Relaxed structures from a DFT study of an N vacancy near the interface of pseudomorphic Al0.25Ga0.75N on GaN(0001)

They can include metastable forms and reference structures, such as a clean host or a free molecule. Learned potentials proposed many of the starting structures, and made any amorphous part.

A periodic cell (Al20Ga140N159, charge -4, net moment 1 μB), relaxed in r2SCAN:
319
Lattice="12.7344 0 0 0 11.0283 0 0 0 25.7721" pbc="T T T"
N 3.181 1.84 0.657
N 6.364 1.842 0.705
N 9.548 1.84 0.656
N 12.732 1.842 0.701
N 1.587 4.596 0.702
N 4.774 4.597 0.704
N 7.954 4.597 0.704
N 11.141 4.597 0.702
N 3.181 7.357 0.704
N 6.364 7.355 0.657
N 9.548 7.357 0.703
N 12.732 7.355 0.657
N 1.591 10.111 0.704
N 4.771 10.11 0.707
N 7.957 10.111 0.705
N 11.138 10.111 0.702
Ga 1.594 0.925 1.335
Ga 4.767 0.925 1.337
Ga 7.962 0.925 1.336
Ga 11.135 0.925 1.333
Ga 3.18 3.672 1.335
Ga 6.364 3.679 1.348
Ga 9.548 3.672 1.333
Ga 12.731 3.678 1.345
Ga 1.584 6.439 1.333
Ga 4.778 6.439 1.335
Ga 7.95 6.44 1.334
Ga 11.145 6.439 1.333
Ga 6.364 9.187 1.337
Ga 9.549 9.194 1.347
Ga 12.732 9.188 1.335
Ga 3.18 9.193 1.35
N 1.589 0.927 3.288
N 4.767 0.926 3.291
N 7.955 0.926 3.288
N 11.137 0.927 3.285
N 3.178 3.679 3.288
N 6.36 3.682 3.295
N 9.544 3.679 3.286
N 12.729 3.683 3.293
N 1.586 6.441 3.286
N 4.772 6.441 3.288
N 7.951 6.442 3.286
N 11.139 6.443 3.285
N 3.178 9.198 3.299
N 6.362 9.195 3.291
N 9.547 9.2 3.296
N 12.73 9.198 3.288
Ga 3.176 1.844 3.941
Ga 6.361 1.843 3.935
Ga 9.547 1.842 3.935
Ga 12.729 1.844 3.933
Ga 1.587 4.603 3.931
Ga 4.767 4.603 3.934
Ga 7.952 4.603 3.929
Ga 11.136 4.604 3.929
Ga 3.178 7.359 3.935
Ga 6.36 7.359 3.939
Ga 9.544 7.361 3.929
Ga 12.731 7.362 3.932
Ga 1.585 10.119 3.94
Ga 4.77 10.117 3.938
Ga 7.953 10.117 3.936
Ga 11.139 10.119 3.937
N 3.171 1.847 5.892
N 6.356 1.847 5.887
N 9.543 1.842 5.884
N 12.725 1.85 5.882
N 1.582 4.608 5.88
N 4.762 4.607 5.885
N 7.943 4.609 5.878
N 11.129 4.609 5.878
N 3.174 7.365 5.886
N 6.355 7.364 5.889
N 9.536 7.37 5.878
N 12.728 7.37 5.879
N 1.582 10.125 5.893
N 4.765 10.12 5.891
N 7.948 10.12 5.888
N 11.135 10.125 5.89
Ga 1.575 0.935 6.547
Ga 4.764 0.929 6.536
Ga 7.949 0.93 6.533
Ga 11.14 0.935 6.543
Ga 3.17 3.687 6.532
Ga 6.354 3.687 6.529
Ga 9.534 3.684 6.513
Ga 12.723 3.688 6.525
Ga 1.581 6.445 6.529
Ga 4.762 6.444 6.533
Ga 7.95 6.446 6.527
Ga 11.133 6.454 6.513
Ga 3.171 9.202 6.539
Ga 6.357 9.202 6.534
Ga 9.543 9.206 6.534
Ga 12.725 9.204 6.538
N 11.131 6.471 8.45
N 1.568 0.944 8.499
N 4.764 0.928 8.487
N 7.948 0.931 8.483
N 11.146 0.945 8.495
N 3.168 3.686 8.477
N 6.349 3.687 8.48
N 9.521 3.68 8.45
N 12.715 3.701 8.465
N 1.578 6.449 8.473
N 4.76 6.447 8.483
N 7.949 6.449 8.477
N 3.169 9.204 8.493
N 6.357 9.202 8.486
N 9.545 9.214 8.488
N 12.725 9.209 8.487
Ga 6.356 1.849 9.129
Ga 3.169 1.851 9.133
Ga 9.545 1.852 9.124
Ga 1.569 4.608 9.133
Ga 4.754 4.606 9.126
Ga 7.945 4.608 9.116
Ga 11.109 4.625 9.076
Ga 3.162 7.359 9.137
Ga 6.354 7.362 9.124
Ga 9.544 7.37 9.123
Ga 12.724 7.365 9.125
Ga 1.576 10.133 9.14
Ga 4.763 10.12 9.133
Ga 7.949 10.124 9.13
Ga 11.141 10.136 9.141
Ga 12.722 1.891 9.181
N 11.037 4.661 10.969
N 3.175 1.842 11.075
N 6.358 1.842 11.083
N 9.546 1.846 11.068
N 12.726 1.925 11.136
N 1.58 4.606 11.059
N 4.756 4.605 11.072
N 7.923 4.613 11.061
N 3.163 7.356 11.089
N 6.351 7.363 11.073
N 9.528 7.386 11.072
N 12.725 7.361 11.07
N 1.576 10.133 11.089
N 4.766 10.115 11.086
N 7.946 10.126 11.082
N 11.146 10.142 11.093
Ga 4.76 0.927 11.726
Ga 7.963 0.936 11.723
Ga 3.155 3.683 11.723
Ga 6.347 3.687 11.71
Ga 9.527 3.694 11.693
Ga 1.569 6.408 11.749
Ga 4.759 6.438 11.72
Ga 7.949 6.446 11.711
Ga 11.12 6.443 11.711
Ga 3.164 9.195 11.719
Ga 6.36 9.196 11.72
Ga 9.551 9.216 11.715
Ga 12.728 9.191 11.729
Ga 1.566 0.956 11.752
Ga 11.162 0.968 11.761
Ga 12.625 3.829 11.894
N 9.474 3.619 13.641
N 1.652 0.895 13.692
N 4.764 0.91 13.686
N 8.005 0.928 13.682
N 11.169 0.97 13.708
N 3.28 3.6 13.662
N 6.375 3.672 13.654
N 1.545 6.357 13.702
N 4.811 6.444 13.68
N 11.156 6.447 13.665
N 7.924 6.457 13.672
N 0.007 9.125 13.686
N 3.185 9.149 13.664
N 6.374 9.147 13.68
N 9.562 9.199 13.661
Ga 11.257 4.429 14.072
Al 3.193 1.818 14.277
Ga 6.381 1.835 14.282
Al 9.586 1.844 14.269
Ga 1.507 4.305 14.266
Ga 4.789 4.586 14.289
Ga 7.962 4.596 14.28
Ga 3.152 7.292 14.288
Al 6.367 7.346 14.274
Ga 9.566 7.342 14.28
Al 12.733 7.298 14.268
Ga 1.592 10.093 14.29
Ga 4.771 10.085 14.288
Ga 7.97 10.106 14.288
Ga 11.172 10.135 14.285
Ga 0.118 2.068 14.386
N 3.198 1.819 16.183
N 9.562 1.823 16.172
N 6.379 1.864 16.248
N 7.94 4.569 16.246
N 11.206 4.555 16.189
N 0.009 7.338 16.171
N 6.374 7.342 16.173
N 9.556 7.375 16.245
N 1.59 4.57 16.295
N 4.825 4.566 16.255
N 3.196 7.372 16.252
N 1.636 10.064 16.257
N 4.753 10.076 16.253
N 7.997 10.081 16.251
N 11.117 10.07 16.251
N 0.015 1.811 16.376
Ga 4.781 0.911 16.842
Ga 7.98 0.917 16.838
Al 0.018 3.652 16.819
Ga 3.194 3.658 16.846
Al 6.384 3.667 16.838
Ga 9.592 3.669 16.804
Ga 1.595 6.412 16.833
Ga 4.787 6.422 16.843
Ga 7.964 6.424 16.837
Ga 11.161 6.394 16.802
Ga 0.006 9.163 16.838
Al 3.192 9.168 16.839
Ga 6.376 9.172 16.843
Al 9.561 9.173 16.834
Ga 1.617 0.89 16.867
Ga 11.144 0.897 16.855
N 0.006 3.67 18.739
N 6.379 3.665 18.735
N 3.195 9.177 18.737
N 9.556 9.178 18.732
N 1.649 0.917 18.834
N 4.756 0.926 18.808
N 7.999 0.929 18.804
N 11.103 0.919 18.826
N 3.2 3.622 18.817
N 9.562 3.628 18.788
N 1.567 6.449 18.811
N 4.818 6.442 18.808
N 7.931 6.443 18.802
N 11.182 6.441 18.789
N 0.006 9.141 18.807
N 6.375 9.141 18.806
Ga 0.007 1.833 19.382
Al 3.198 1.826 19.411
Ga 6.377 1.835 19.402
Al 9.556 1.833 19.398
Ga 1.593 4.582 19.389
Ga 4.791 4.581 19.403
Ga 7.969 4.58 19.392
Ga 11.158 4.583 19.39
Al 0.004 7.34 19.393
Ga 3.189 7.346 19.402
Al 6.375 7.342 19.401
Ga 9.563 7.345 19.391
Ga 1.606 10.089 19.408
Ga 4.777 10.095 19.403
Ga 7.974 10.097 19.399
Ga 11.142 10.092 19.404
N 3.193 1.831 21.301
N 9.552 1.835 21.291
N 0.002 7.344 21.288
N 6.372 7.347 21.291
N 0.005 1.869 21.357
N 6.373 1.871 21.364
N 1.565 4.569 21.36
N 4.816 4.571 21.365
N 7.931 4.57 21.358
N 11.179 4.57 21.359
N 3.19 7.384 21.366
N 9.555 7.384 21.358
N 1.63 10.078 21.37
N 4.747 10.083 21.365
N 7.997 10.085 21.362
N 11.113 10.08 21.367
Ga 1.601 0.917 21.959
Ga 4.775 0.916 21.968
Ga 7.971 0.918 21.964
Ga 11.141 0.918 21.956
Al 0.005 3.669 21.956
Ga 3.188 3.664 21.963
Al 6.374 3.671 21.964
Ga 9.556 3.665 21.962
Ga 1.588 6.429 21.959
Ga 4.787 6.431 21.965
Ga 7.958 6.431 21.96
Ga 11.153 6.43 21.96
Ga 0.003 9.173 21.965
Al 3.188 9.183 21.968
Ga 6.372 9.177 21.964
Al 9.554 9.182 21.963
N 1.629 0.937 23.919
N 4.743 0.937 23.924
N 7.996 0.937 23.921
N 11.108 0.938 23.917
N 3.186 3.633 23.921
N 9.552 3.634 23.919
N 0.002 3.674 23.851
N 6.37 3.674 23.856
N 1.557 6.452 23.919
N 4.813 6.452 23.921
N 7.925 6.452 23.919
N 11.179 6.452 23.919
N 0.002 9.146 23.922
N 6.369 9.147 23.921
N 3.187 9.188 23.859
N 9.551 9.187 23.855
Ga 0.001 1.841 24.522
Al 3.184 1.836 24.533
Ga 6.369 1.841 24.527
Al 9.552 1.836 24.532
Ga 1.588 4.591 24.523
Ga 4.781 4.591 24.526
Ga 7.957 4.591 24.526
Ga 11.149 4.591 24.523
Al 0.001 7.35 24.533
Ga 3.184 7.355 24.526
Al 6.368 7.351 24.534
Ga 9.552 7.355 24.525
Ga 1.597 10.106 24.525
Ga 4.773 10.105 24.529
Ga 7.964 10.105 24.527
Ga 11.139 10.106 24.523

A periodic cell (Al20Ga140N159, charge -3), relaxed in r2SCAN:
319
Lattice="12.7344 0 0 0 11.0283 0 0 0 25.7721" pbc="T T T"
N 0 1.841 0.704
N 3.184 1.839 0.658
N 6.368 1.841 0.707
N 9.551 1.839 0.66
N 1.591 4.596 0.705
N 4.778 4.596 0.705
N 7.958 4.595 0.706
N 11.145 4.595 0.705
N 0 7.354 0.659
N 3.184 7.356 0.705
N 6.368 7.354 0.659
N 9.551 7.356 0.707
N 1.593 10.11 0.703
N 4.774 10.11 0.705
N 7.961 10.109 0.709
N 11.141 10.11 0.707
Ga 1.597 0.923 1.334
Ga 4.771 0.924 1.336
Ga 7.966 0.924 1.339
Ga 11.138 0.923 1.338
Ga 0.001 3.677 1.347
Ga 3.185 3.671 1.334
Ga 6.37 3.678 1.349
Ga 9.552 3.671 1.337
Ga 1.588 6.438 1.335
Ga 4.782 6.439 1.334
Ga 7.956 6.438 1.338
Ga 11.149 6.437 1.336
Ga 0.001 9.187 1.336
Ga 3.184 9.193 1.347
Ga 6.368 9.186 1.338
Ga 9.552 9.191 1.352
N 1.6 0.925 3.287
N 4.783 0.925 3.289
N 7.971 0.925 3.293
N 11.148 0.925 3.291
N 0.009 3.681 3.296
N 3.193 3.679 3.288
N 6.379 3.681 3.297
N 9.56 3.678 3.291
N 1.598 6.442 3.288
N 4.787 6.441 3.287
N 7.967 6.439 3.292
N 11.152 6.439 3.289
N 0.007 9.195 3.29
N 3.191 9.199 3.296
N 6.376 9.193 3.291
N 9.56 9.195 3.302
Ga 0.008 1.842 3.933
Ga 3.191 1.841 3.933
Ga 6.377 1.842 3.934
Ga 9.56 1.844 3.944
Ga 1.602 4.602 3.929
Ga 4.787 4.602 3.927
Ga 7.972 4.6 3.937
Ga 11.151 4.601 3.934
Ga 0.005 7.36 3.935
Ga 3.194 7.36 3.928
Ga 6.378 7.358 3.938
Ga 9.561 7.356 3.938
Ga 1.598 10.117 3.935
Ga 4.785 10.116 3.934
Ga 7.968 10.115 3.938
Ga 11.151 10.117 3.94
N 0.012 1.848 5.885
N 3.195 1.841 5.883
N 6.381 1.846 5.888
N 9.566 1.848 5.898
N 1.609 4.607 5.881
N 4.797 4.607 5.878
N 7.98 4.604 5.892
N 11.158 4.605 5.885
N 0.007 7.365 5.885
N 3.202 7.369 5.879
N 6.385 7.362 5.89
N 9.568 7.36 5.893
N 1.601 10.122 5.889
N 4.79 10.119 5.888
N 7.973 10.117 5.892
N 11.155 10.123 5.895
Ga 1.599 0.932 6.537
Ga 4.789 0.929 6.529
Ga 7.974 0.927 6.534
Ga 11.161 0.932 6.544
Ga 0.016 3.686 6.525
Ga 3.207 3.682 6.509
Ga 6.387 3.685 6.528
Ga 9.573 3.687 6.542
Ga 4.79 6.444 6.523
Ga 7.977 6.442 6.534
Ga 11.158 6.437 6.538
Ga 1.606 6.454 6.51
Ga 0.012 9.202 6.534
Ga 3.195 9.206 6.529
Ga 6.381 9.2 6.531
Ga 9.566 9.198 6.537
N 3.227 3.679 8.45
N 1.598 0.941 8.491
N 4.793 0.932 8.482
N 7.978 0.926 8.488
N 11.17 0.94 8.5
N 0.035 3.696 8.472
N 6.399 3.686 8.482
N 9.589 3.689 8.498
N 4.795 6.449 8.475
N 7.984 6.443 8.488
N 11.166 6.431 8.493
N 1.613 6.473 8.451
N 0.016 9.206 8.488
N 3.196 9.217 8.485
N 6.384 9.201 8.486
N 9.572 9.195 8.495
Ga 6.385 1.847 9.125
Ga 9.569 1.848 9.131
Ga 3.196 1.851 9.118
Ga 1.642 4.627 9.06
Ga 4.803 4.608 9.11
Ga 7.992 4.604 9.128
Ga 0.017 7.365 9.121
Ga 3.204 7.375 9.112
Ga 6.389 7.361 9.12
Ga 9.58 7.352 9.138
Ga 1.6 10.135 9.136
Ga 4.793 10.125 9.124
Ga 7.978 10.116 9.129
Ga 11.162 10.127 9.133
Ga 0.019 1.88 9.164
Ga 11.192 4.594 9.163
N 1.72 4.676 10.959
N 6.378 1.843 11.081
N 9.557 1.841 11.078
N 0.008 1.913 11.128
N 3.186 1.85 11.069
N 4.824 4.616 11.061
N 7.999 4.601 11.079
N 11.216 4.572 11.126
N 9.586 7.339 11.096
N 0.011 7.363 11.071
N 3.22 7.398 11.063
N 6.393 7.362 11.072
N 1.589 10.146 11.095
N 4.793 10.13 11.079
N 7.973 10.109 11.085
N 11.157 10.126 11.084
Ga 4.773 0.938 11.717
Ga 7.97 0.921 11.721
Ga 11.157 0.943 11.734
Ga 3.227 3.697 11.682
Ga 6.399 3.686 11.706
Ga 9.592 3.675 11.732
Ga 7.98 6.434 11.721
Ga 1.629 6.471 11.683
Ga 4.794 6.451 11.705
Ga 0.005 9.195 11.724
Ga 3.188 9.227 11.709
Ga 6.376 9.196 11.717
Ga 9.571 9.184 11.715
Ga 1.572 0.968 11.754
Ga 11.179 6.4 11.756
Ga 0.191 3.79 11.85
N 3.216 3.644 13.642
N 1.585 6.5 13.641
N 4.706 0.943 13.677
N 7.95 0.907 13.683
N 11.034 0.87 13.677
N 1.511 1.026 13.713
N 9.478 3.602 13.676
N 6.351 3.674 13.652
N 11.207 6.314 13.716
N 7.922 6.438 13.681
N 4.805 6.466 13.667
N 9.543 9.127 13.663
N 12.716 9.134 13.683
N 3.156 9.234 13.656
N 6.35 9.15 13.678
Ga 1.489 4.552 14.026
Ga 6.336 1.835 14.284
Al 9.508 1.809 14.28
Al 3.131 1.86 14.266
Ga 4.761 4.605 14.278
Ga 7.941 4.583 14.292
Al 6.365 7.349 14.274
Ga 9.58 7.273 14.293
Al 12.732 7.312 14.269
Ga 3.178 7.377 14.276
Ga 4.758 10.12 14.287
Ga 7.956 10.077 14.288
Ga 11.122 10.076 14.294
Ga 1.541 10.16 14.287
Ga 12.508 2.01 14.36
Ga 11.201 4.311 14.363
N 1.496 4.544 16.125
N 3.158 1.828 16.164
N 9.522 1.82 16.182
N 6.342 1.865 16.246
N 4.778 4.573 16.238
N 6.353 7.343 16.17
N 12.714 7.339 16.167
N 3.166 7.378 16.237
N 1.604 10.08 16.245
N 4.726 10.085 16.247
N 7.973 10.076 16.25
N 12.703 1.829 16.33
N 7.896 4.565 16.255
N 11.121 4.571 16.33
N 9.533 7.37 16.251
N 11.089 10.067 16.257
Ga 1.575 0.907 16.846
Ga 4.741 0.92 16.839
Ga 7.937 0.908 16.846
Ga 3.125 3.673 16.79
Al 6.334 3.668 16.839
Al 12.7 3.655 16.831
Ga 1.562 6.391 16.789
Ga 4.761 6.429 16.836
Ga 7.936 6.423 16.847
Ga 11.13 6.423 16.849
Al 3.161 9.179 16.832
Ga 6.347 9.174 16.844
Al 9.531 9.169 16.843
Ga 12.72 9.166 16.841
Ga 11.103 0.893 16.868
Ga 9.511 3.652 16.869
N 6.344 3.667 18.733
N 12.723 3.669 18.736
N 3.167 9.18 18.727
N 9.531 9.178 18.737
N 1.615 0.924 18.813
N 4.723 0.931 18.801
N 7.97 0.926 18.808
N 11.081 0.921 18.826
N 3.157 3.633 18.772
N 9.522 3.621 18.827
N 1.543 6.434 18.771
N 4.793 6.444 18.797
N 7.908 6.442 18.808
N 11.16 6.45 18.816
N 6.349 9.142 18.804
N 12.721 9.141 18.804
Al 3.165 1.836 19.393
Ga 6.346 1.836 19.404
Al 9.527 1.824 19.417
Ga 12.719 1.834 19.394
Ga 1.569 4.583 19.397
Ga 4.753 4.582 19.39
Ga 7.929 4.582 19.41
Ga 11.132 4.582 19.396
Ga 3.162 7.345 19.387
Al 6.35 7.343 19.402
Ga 9.536 7.348 19.409
Al 12.725 7.339 19.394
Ga 1.584 10.096 19.404
Ga 4.75 10.098 19.4
Ga 7.947 10.095 19.407
Ga 11.121 10.089 19.41
N 3.173 1.837 21.285
N 9.535 1.829 21.303
N 6.354 7.346 21.291
N 12.728 7.344 21.287
N 6.354 1.871 21.363
N 12.722 1.869 21.36
N 1.548 4.571 21.359
N 4.794 4.569 21.354
N 7.91 4.571 21.368
N 11.163 4.569 21.361
N 3.17 7.384 21.352
N 9.538 7.384 21.368
N 1.614 10.083 21.364
N 4.73 10.085 21.36
N 7.98 10.083 21.366
N 11.098 10.079 21.369
Ga 1.588 0.919 21.96
Ga 4.754 0.918 21.963
Ga 7.951 0.916 21.971
Ga 11.126 0.915 21.966
Ga 3.171 3.664 21.964
Al 6.352 3.671 21.966
Ga 9.539 3.663 21.966
Al 12.723 3.67 21.962
Ga 1.576 6.43 21.964
Ga 4.768 6.43 21.96
Ga 7.939 6.432 21.969
Ga 11.141 6.43 21.962
Al 3.173 9.182 21.963
Ga 6.354 9.176 21.966
Al 9.539 9.183 21.971
Ga 12.725 9.173 21.966
N 1.622 0.937 23.918
N 4.734 0.937 23.92
N 7.987 0.936 23.925
N 11.102 0.936 23.923
N 3.178 3.633 23.92
N 9.545 3.633 23.923
N 6.36 3.673 23.857
N 12.729 3.673 23.855
N 1.552 6.451 23.92
N 4.805 6.451 23.918
N 7.918 6.451 23.924
N 11.173 6.451 23.92
N 6.361 9.147 23.922
N 12.729 9.146 23.922
N 3.179 9.186 23.854
N 9.544 9.188 23.861
Al 3.178 1.836 24.534
Ga 6.361 1.84 24.529
Al 9.546 1.836 24.536
Ga 12.73 1.84 24.526
Ga 1.582 4.59 24.526
Ga 4.774 4.591 24.527
Ga 7.949 4.59 24.528
Ga 11.142 4.59 24.526
Al 6.362 7.35 24.535
Al 12.73 7.35 24.535
Ga 3.179 7.354 24.527
Ga 9.547 7.354 24.529
Ga 1.591 10.105 24.525
Ga 4.766 10.104 24.527
Ga 7.957 10.104 24.531
Ga 11.134 10.104 24.529

A periodic cell (Al20Ga140N159, charge -1), relaxed in r2SCAN:
319
Lattice="12.7344 0 0 0 11.0283 0 0 0 25.7721" pbc="T T T"
N 0 1.842 0.708
N 3.185 1.84 0.663
N 6.369 1.842 0.71
N 9.552 1.84 0.665
N 1.591 4.596 0.708
N 4.779 4.596 0.709
N 7.959 4.596 0.71
N 11.145 4.596 0.709
N 0.001 7.355 0.664
N 3.185 7.357 0.708
N 6.369 7.354 0.664
N 9.552 7.356 0.711
N 1.594 10.11 0.707
N 4.775 10.11 0.709
N 7.962 10.11 0.713
N 11.142 10.11 0.711
Ga 1.597 0.924 1.333
Ga 4.772 0.924 1.335
Ga 7.966 0.924 1.339
Ga 11.139 0.924 1.337
Ga 0.001 3.678 1.346
Ga 3.185 3.672 1.334
Ga 6.37 3.678 1.347
Ga 9.553 3.672 1.337
Ga 1.588 6.439 1.334
Ga 4.783 6.439 1.334
Ga 7.956 6.438 1.337
Ga 11.149 6.438 1.335
Ga 0.001 9.188 1.336
Ga 3.184 9.194 1.346
Ga 6.369 9.187 1.337
Ga 9.553 9.192 1.351
N 1.599 0.926 3.287
N 4.782 0.926 3.289
N 7.97 0.926 3.294
N 11.147 0.926 3.292
N 0.008 3.682 3.296
N 3.193 3.679 3.288
N 6.379 3.682 3.297
N 9.56 3.679 3.292
N 1.597 6.443 3.289
N 4.787 6.442 3.287
N 7.966 6.44 3.293
N 11.151 6.44 3.289
N 0.006 9.197 3.291
N 3.19 9.2 3.296
N 6.375 9.194 3.292
N 9.559 9.196 3.302
Ga 0.007 1.843 3.932
Ga 3.19 1.841 3.931
Ga 6.376 1.843 3.933
Ga 9.56 1.845 3.943
Ga 1.601 4.603 3.928
Ga 4.786 4.603 3.925
Ga 7.972 4.601 3.936
Ga 11.15 4.602 3.932
Ga 0.005 7.361 3.933
Ga 3.193 7.361 3.926
Ga 6.377 7.359 3.936
Ga 9.56 7.357 3.937
Ga 1.597 10.118 3.934
Ga 4.784 10.116 3.932
Ga 7.967 10.116 3.936
Ga 11.151 10.118 3.938
N 0.012 1.849 5.883
N 3.194 1.841 5.88
N 6.382 1.846 5.885
N 9.566 1.849 5.896
N 1.61 4.608 5.878
N 4.798 4.607 5.875
N 7.981 4.604 5.889
N 11.158 4.605 5.883
N 0.006 7.366 5.882
N 3.202 7.369 5.875
N 6.385 7.362 5.887
N 9.568 7.36 5.89
N 1.601 10.123 5.887
N 4.79 10.119 5.885
N 7.974 10.118 5.889
N 11.155 10.123 5.893
Ga 1.599 0.933 6.536
Ga 4.788 0.929 6.527
Ga 7.973 0.928 6.532
Ga 11.161 0.933 6.543
Ga 0.016 3.687 6.524
Ga 3.207 3.682 6.507
Ga 6.387 3.686 6.526
Ga 9.574 3.688 6.541
Ga 4.79 6.445 6.521
Ga 7.977 6.442 6.532
Ga 11.158 6.437 6.537
Ga 1.606 6.455 6.508
Ga 0.012 9.202 6.533
Ga 3.194 9.206 6.528
Ga 6.381 9.2 6.529
Ga 9.566 9.198 6.536
N 3.226 3.679 8.445
N 1.612 6.474 8.446
N 1.595 0.942 8.489
N 4.792 0.932 8.477
N 7.976 0.927 8.483
N 11.17 0.941 8.496
N 0.034 3.697 8.469
N 6.398 3.686 8.476
N 9.588 3.69 8.493
N 4.794 6.449 8.469
N 7.982 6.444 8.483
N 11.164 6.431 8.489
N 0.014 9.207 8.483
N 3.194 9.218 8.479
N 6.383 9.202 8.48
N 9.57 9.196 8.489
Ga 6.384 1.848 9.123
Ga 9.568 1.849 9.13
Ga 3.195 1.851 9.117
Ga 1.642 4.628 9.059
Ga 4.802 4.609 9.109
Ga 7.99 4.604 9.126
Ga 0.016 7.365 9.12
Ga 3.203 7.375 9.111
Ga 6.388 7.362 9.119
Ga 9.579 7.353 9.137
Ga 1.599 10.135 9.135
Ga 4.792 10.125 9.123
Ga 7.976 10.116 9.128
Ga 11.161 10.127 9.132
Ga 0.018 1.883 9.166
Ga 11.191 4.595 9.163
N 1.723 4.676 10.956
N 3.187 1.85 11.064
N 6.378 1.843 11.075
N 9.556 1.84 11.073
N 0.008 1.918 11.127
N 4.825 4.616 11.056
N 7.999 4.601 11.074
N 11.216 4.573 11.122
N 9.585 7.339 11.091
N 0.011 7.363 11.067
N 3.22 7.399 11.059
N 6.393 7.362 11.067
N 1.588 10.147 11.09
N 4.793 10.13 11.074
N 7.973 10.109 11.08
N 11.156 10.127 11.079
Ga 4.774 0.938 11.717
Ga 7.969 0.92 11.721
Ga 11.156 0.944 11.735
Ga 3.229 3.697 11.681
Ga 6.399 3.686 11.706
Ga 9.59 3.675 11.731
Ga 7.979 6.435 11.721
Ga 1.629 6.472 11.682
Ga 4.794 6.451 11.705
Ga 0.005 9.196 11.723
Ga 3.188 9.227 11.709
Ga 6.375 9.196 11.717
Ga 9.57 9.184 11.715
Ga 1.572 0.969 11.755
Ga 11.179 6.401 11.756
Ga 0.194 3.797 11.85
N 3.218 3.642 13.637
N 6.35 3.673 13.649
N 1.584 6.501 13.638
N 4.706 0.941 13.673
N 7.948 0.905 13.679
N 11.032 0.869 13.675
N 1.51 1.026 13.711
N 9.473 3.599 13.672
N 11.206 6.313 13.712
N 7.921 6.437 13.678
N 4.803 6.466 13.664
N 6.349 9.149 13.674
N 9.541 9.127 13.66
N 12.714 9.135 13.68
N 3.155 9.234 13.654
Ga 1.5 4.555 14.023
Ga 6.335 1.835 14.285
Al 9.505 1.807 14.281
Al 3.132 1.857 14.268
Ga 4.761 4.604 14.279
Ga 7.938 4.583 14.293
Al 6.364 7.349 14.274
Ga 9.579 7.273 14.294
Al 12.731 7.313 14.27
Ga 3.177 7.377 14.278
Ga 4.758 10.119 14.289
Ga 7.954 10.076 14.289
Ga 11.12 10.075 14.295
Ga 1.54 10.159 14.288
Ga 12.507 2.003 14.366
Ga 11.19 4.308 14.361
N 1.494 4.542 16.117
N 3.157 1.827 16.165
N 9.521 1.819 16.183
N 6.341 1.864 16.246
N 4.777 4.572 16.239
N 6.352 7.343 16.171
N 12.713 7.34 16.167
N 3.166 7.377 16.238
N 1.603 10.08 16.245
N 4.726 10.084 16.248
N 7.972 10.075 16.25
N 12.702 1.828 16.331
N 7.896 4.564 16.255
N 11.122 4.569 16.326
N 9.532 7.369 16.252
N 11.088 10.067 16.257
Ga 1.574 0.906 16.849
Ga 4.74 0.919 16.842
Ga 7.936 0.907 16.849
Ga 3.125 3.671 16.789
Al 6.334 3.667 16.841
Al 12.7 3.655 16.834
Ga 1.56 6.392 16.788
Ga 4.761 6.428 16.838
Ga 7.935 6.422 16.849
Al 3.16 9.178 16.835
Ga 6.346 9.173 16.846
Al 9.53 9.168 16.845
Ga 12.718 9.166 16.844
Ga 11.101 0.893 16.872
Ga 9.511 3.651 16.87
Ga 11.129 6.422 16.85
N 6.343 3.666 18.737
N 12.722 3.669 18.74
N 3.166 9.18 18.732
N 9.53 9.177 18.741
N 1.613 0.924 18.816
N 4.723 0.93 18.804
N 7.968 0.926 18.811
N 11.081 0.92 18.831
N 3.155 3.634 18.772
N 9.522 3.622 18.829
N 1.543 6.432 18.772
N 4.792 6.444 18.801
N 7.908 6.442 18.811
N 11.159 6.449 18.818
N 6.348 9.143 18.808
N 12.72 9.141 18.808
Al 3.164 1.836 19.395
Ga 6.346 1.835 19.406
Al 9.527 1.824 19.42
Ga 12.718 1.834 19.397
Ga 1.568 4.583 19.399
Ga 4.752 4.582 19.391
Ga 7.929 4.582 19.412
Ga 11.131 4.582 19.398
Ga 3.161 7.344 19.389
Al 6.349 7.343 19.405
Ga 9.535 7.347 19.411
Al 12.725 7.338 19.396
Ga 1.583 10.096 19.406
Ga 4.75 10.098 19.402
Ga 7.947 10.095 19.409
Ga 11.12 10.088 19.413
N 3.173 1.837 21.291
N 9.535 1.829 21.309
N 6.354 7.346 21.298
N 12.728 7.344 21.292
N 6.354 1.87 21.369
N 12.722 1.869 21.366
N 1.548 4.571 21.364
N 4.793 4.569 21.358
N 7.91 4.571 21.373
N 11.162 4.569 21.366
N 3.17 7.383 21.357
N 9.538 7.383 21.373
N 1.614 10.083 21.369
N 4.73 10.085 21.365
N 7.98 10.083 21.371
N 11.098 10.079 21.374
Ga 1.587 0.919 21.962
Ga 4.755 0.918 21.965
Ga 7.951 0.916 21.973
Ga 11.126 0.915 21.968
Ga 3.171 3.665 21.966
Al 6.352 3.671 21.968
Ga 9.539 3.664 21.968
Al 12.723 3.67 21.964
Ga 1.576 6.43 21.966
Ga 4.768 6.43 21.961
Ga 7.94 6.431 21.97
Ga 11.14 6.43 21.964
Al 3.172 9.183 21.965
Ga 6.354 9.177 21.968
Al 9.539 9.183 21.974
Ga 12.725 9.174 21.967
N 1.622 0.937 23.924
N 4.734 0.937 23.925
N 7.987 0.936 23.931
N 11.102 0.936 23.928
N 3.178 3.634 23.926
N 9.544 3.634 23.928
N 6.36 3.674 23.863
N 12.729 3.674 23.861
N 1.552 6.451 23.926
N 4.804 6.451 23.923
N 7.918 6.451 23.929
N 11.173 6.452 23.925
N 6.361 9.148 23.927
N 12.729 9.147 23.927
N 3.179 9.187 23.861
N 9.544 9.188 23.867
Al 3.178 1.836 24.535
Ga 6.361 1.841 24.529
Al 9.546 1.836 24.538
Ga 12.73 1.84 24.526
Ga 1.582 4.591 24.526
Ga 4.773 4.592 24.527
Ga 7.95 4.591 24.528
Ga 11.142 4.591 24.526
Ga 3.179 7.354 24.527
Al 6.362 7.35 24.537
Ga 9.547 7.354 24.529
Al 12.73 7.35 24.537
Ga 1.591 10.105 24.525
Ga 4.766 10.105 24.527
Ga 7.957 10.105 24.532
Ga 11.134 10.105 24.529
